Relaxed crystal structures

RbF3 (R-3m), relaxed in PBE0:
{"group": "R-3m", "cell": {"a": 4.605, "c": 16.265}, "sites": [["Rb", "3a", 0, 0, 0], ["F", "3b", 0, 0, 0.5], ["F", "6c", 0, 0, 0.3966]]}

RbSrF3 (R-3), relaxed in r2SCAN:
{"group": "R-3", "cell": {"a": 6.536, "c": 17.617}, "sites": [["Rb", "6c", 0, 0, 0.3636], ["Sr", "6c", 0, 0, 0.1515], ["F", "18f", 0.3049, 0.0405, 0.2399]]}

CsRbSr2F6 (R3), relaxed in r2SCAN:
{"group": "R3", "cell": {"a": 6.583, "c": 18.11}, "sites": [["Cs", "3a", 0, 0, 0.364], ["Rb", "3a", 0, 0, 0.6326], ["Sr", "3a", 0, 0, 0.1487], ["Sr", "3a", 0, 0, 0.8416], ["F", "9b", 0.3086, 0.0327, 0.2309], ["F", "9b", 0.6923, 0.93, 0.7536]]}

CsRbSr2F6 (R3), relaxed in PBE:
{"group": "R3", "cell": {"a": 6.646, "c": 18.563}, "sites": [["Cs", "3a", 0, 0, 0.364], ["Rb", "3a", 0, 0, 0.6337], ["Sr", "3a", 0, 0, 0.1512], ["Sr", "3a", 0, 0, 0.8413], ["F", "9b", 0.3115, 0.0342, 0.2313], ["F", "9b", 0.6895, 0.9345, 0.7565]]}

Rb3YF6 (I4/m), relaxed in r2SCAN:
{"group": "I4/m", "cell": {"a": 6.557, "c": 9.678}, "sites": [["Y", "2a", 0, 0, 0], ["Rb", "2b", 0, 0, 0.5], ["Rb", "4d", 0, 0.5, 0.25], ["F", "4e", 0, 0, 0.2244], ["F", "8h", 0.3022, 0.1344, 0]]}

CsRb2LaF6 (R3), relaxed in r2SCAN:
{"group": "R3", "cell": {"a": 6.988, "c": 16.661}, "sites": [["La", "3a", 0, 0, 0], ["Rb", "3a", 0, 0, 0.5001], ["Cs", "3a", 0, 0, 0.2563], ["Rb", "3a", 0, 0, 0.7715], ["F", "9b", 0.2583, 0.309, 0.0708], ["F", "9b", 0.7743, 0.7213, 0.9104]]}

Rb3LaF6 (R3), relaxed in r2SCAN:
{"group": "R3", "cell": {"a": 6.841, "c": 17.046}, "sites": [["La", "3a", 0, 0, 0], ["Rb", "3a", 0, 0, 0.5057], ["Rb", "3a", 0, 0, 0.2819], ["Rb", "3a", 0, 0, 0.7771], ["F", "9b", 0.2679, 0.3253, 0.0644], ["F", "9b", 0.7531, 0.7283, 0.9113]]}

Rb3LaF6 (P42/mcm), relaxed in r2SCAN:
{"group": "P4_2/mcm", "cell": {"a": 6.932, "c": 8.52}, "sites": [["La", "2b", 0, 0, 0.25], ["Rb", "2d", 0.5, 0.5, 0.25], ["Rb", "4f", 0, 0.5, 0], ["F", "4i", 0.136, 0.136, 0], ["F", "8o", 0.2367, 0.2367, 0.3144]]}
